Relaxed structures: BaSrHgP2

In BaSrHgP2, every P atom was replaced by As or Sb. Each began in the structure of BaSrHgP2, and the atoms and the lattice relaxed within its symmetry.

BaSrHgP2 (Cmc21), relaxed in MS-B86bl (VASP):
{"group": "Cmc2_1", "cell": {"a": 4.437, "b": 17.252, "c": 7.61}, "sites": [["Ba", "4a", 0, 0.2028, 0.4958], ["Hg", "4a", 0, 0.4043, 0.6773], ["P", "4a", 0, 0.1679, 0.0849], ["P", "4a", 0, 0.4405, 0.0408], ["Sr", "4a", 0, 0.0312, 0.8366]]}

BaSrHgP2 (Cmc21), relaxed in r2SCAN0+SOC (our DFT code):
{"group": "Cmc2_1", "cell": {"a": 4.398, "b": 17.156, "c": 7.467}, "sites": [["Ba", "4a", 0, 0.2026, 0.9971], ["Hg", "4a", 0, 0.4049, 0.8242], ["P", "4a", 0, 0.1667, 0.4158], ["P", "4a", 0, 0.4414, 0.4609], ["Sr", "4a", 0, 0.031, 0.6667]]}

BaSrHgP2 (Cmc21), relaxed in PBEsol+D3(BJ) (SIESTA):
{"group": "Cmc2_1", "cell": {"a": 4.334, "b": 16.746, "c": 7.174}, "sites": [["Ba", "4a", 0, 0.2031, 0.9943], ["Hg", "4a", 0, 0.4048, 0.8251], ["P", "4a", 0, 0.1694, 0.4223], ["P", "4a", 0, 0.4395, 0.456], ["Sr", "4a", 0, 0.0309, 0.6669]]}

BaSrHgAs2 (Cmc21), relaxed in PBEsol (our DFT code):
{"group": "Cmc2_1", "cell": {"a": 4.498, "b": 17.344, "c": 7.513}, "sites": [["As", "4a", 0, 0.1699, 0.4237], ["As", "4a", 0, 0.4386, 0.4538], ["Ba", "4a", 0, 0.2027, 0.9987], ["Hg", "4a", 0, 0.4055, 0.8246], ["Sr", "4a", 0, 0.029, 0.6638]]}

BaSrHgAs2 (Cmc21), relaxed in MS-B86bl (VASP):
{"group": "Cmc2_1", "cell": {"a": 4.561, "b": 17.621, "c": 7.736}, "sites": [["As", "4a", 0, 0.1683, 0.4192], ["As", "4a", 0, 0.4389, 0.456], ["Ba", "4a", 0, 0.2031, 0.0037], ["Hg", "4a", 0, 0.4055, 0.8225], ["Sr", "4a", 0, 0.0291, 0.6632]]}

BaSrHgAs2 (Cmc21), relaxed in r2SCAN0+SOC (our DFT code):
{"group": "Cmc2_1", "cell": {"a": 4.518, "b": 17.558, "c": 7.583}, "sites": [["As", "4a", 0, 0.1676, 0.0786], ["As", "4a", 0, 0.4397, 0.0431], ["Ba", "4a", 0, 0.2024, 0.5038], ["Hg", "4a", 0, 0.4056, 0.6754], ["Sr", "4a", 0, 0.0286, 0.8344]]}

BaSrHgSb2 (Cmc21), relaxed in PBEsol (our DFT code):
{"group": "Cmc2_1", "cell": {"a": 4.793, "b": 18.299, "c": 7.729}, "sites": [["Ba", "4a", 0, 0.2029, 0.9867], ["Hg", "4a", 0, 0.4076, 0.8288], ["Sb", "4a", 0, 0.1673, 0.4323], ["Sb", "4a", 0, 0.4353, 0.4487], ["Sr", "4a", 0, 0.021, 0.6682]]}

BaSrHgSb2 (Cmc21), relaxed in MS-B86bl (VASP):
{"group": "Cmc2_1", "cell": {"a": 4.848, "b": 18.564, "c": 8.02}, "sites": [["Ba", "4a", 0, 0.2038, 0.5063], ["Hg", "4a", 0, 0.4086, 0.6755], ["Sb", "4a", 0, 0.1652, 0.0764], ["Sb", "4a", 0, 0.4361, 0.0467], ["Sr", "4a", 0, 0.0227, 0.8305]]}

BaSrHgSb2 (Cmc21), relaxed in r2SCAN0+SOC (our DFT code):
{"group": "Cmc2_1", "cell": {"a": 4.805, "b": 18.565, "c": 7.853}, "sites": [["Ba", "4a", 0, 0.2024, 0.9858], ["Hg", "4a", 0, 0.4077, 0.827], ["Sb", "4a", 0, 0.1653, 0.4286], ["Sb", "4a", 0, 0.4369, 0.4532], ["Sr", "4a", 0, 0.022, 0.6701]]}

BaSrHgSb2 (Cmc21), relaxed in PBEsol+D3(BJ) (SIESTA):
{"group": "Cmc2_1", "cell": {"a": 4.776, "b": 17.994, "c": 7.293}, "sites": [["Ba", "4a", 0, 0.2048, 0.9618], ["Hg", "4a", 0, 0.4102, 0.8466], ["Sb", "4a", 0, 0.167, 0.4418], ["Sb", "4a", 0, 0.4307, 0.4442], ["Sr", "4a", 0, 0.0155, 0.6703]]}

BaSrHgAs2 (Cmc21), held on the lattice of BaSrHgP2, relaxed in r2SCAN (our DFT code):
{"group": "Cmc2_1", "cell": {"a": 4.421, "b": 17.252, "c": 7.493}, "sites": [["As", "4a", 0, 0.1707, 0.4254], ["As", "4a", 0, 0.4388, 0.4531], ["Ba", "4a", 0, 0.2019, 0.9976], ["Hg", "4a", 0, 0.405, 0.8247], ["Sr", "4a", 0, 0.0299, 0.664]]}

BaSrHgAs2 (Cmc21), held on the lattice of BaSrHgP2, relaxed in PBEsol (our DFT code):
{"group": "Cmc2_1", "cell": {"a": 4.368, "b": 16.937, "c": 7.403}, "sites": [["As", "4a", 0, 0.172, 0.0754], ["As", "4a", 0, 0.4382, 0.0474], ["Ba", "4a", 0, 0.2022, 0.5008], ["Hg", "4a", 0, 0.4053, 0.6755], ["Sr", "4a", 0, 0.0307, 0.8363]]}

BaSrHgAs2 (Cmc21), held on the lattice of BaSrHgP2, relaxed in MS-B86bl (VASP):
{"group": "Cmc2_1", "cell": {"a": 4.437, "b": 17.256, "c": 7.608}, "sites": [["As", "4a", 0, 0.1702, 0.4204], ["As", "4a", 0, 0.4386, 0.4548], ["Ba", "4a", 0, 0.2028, 0.0028], ["Hg", "4a", 0, 0.4055, 0.8232], ["Sr", "4a", 0, 0.0307, 0.6635]]}

BaSrHgAs2 (Cmc21), held on the lattice of BaSrHgP2, relaxed in r2SCAN0+SOC (our DFT code):
{"group": "Cmc2_1", "cell": {"a": 4.398, "b": 17.152, "c": 7.467}, "sites": [["As", "4a", 0, 0.1695, 0.4222], ["As", "4a", 0, 0.4393, 0.4555], ["Ba", "4a", 0, 0.2022, 0.996], ["Hg", "4a", 0, 0.4057, 0.8253], ["Sr", "4a", 0, 0.0301, 0.6656]]}
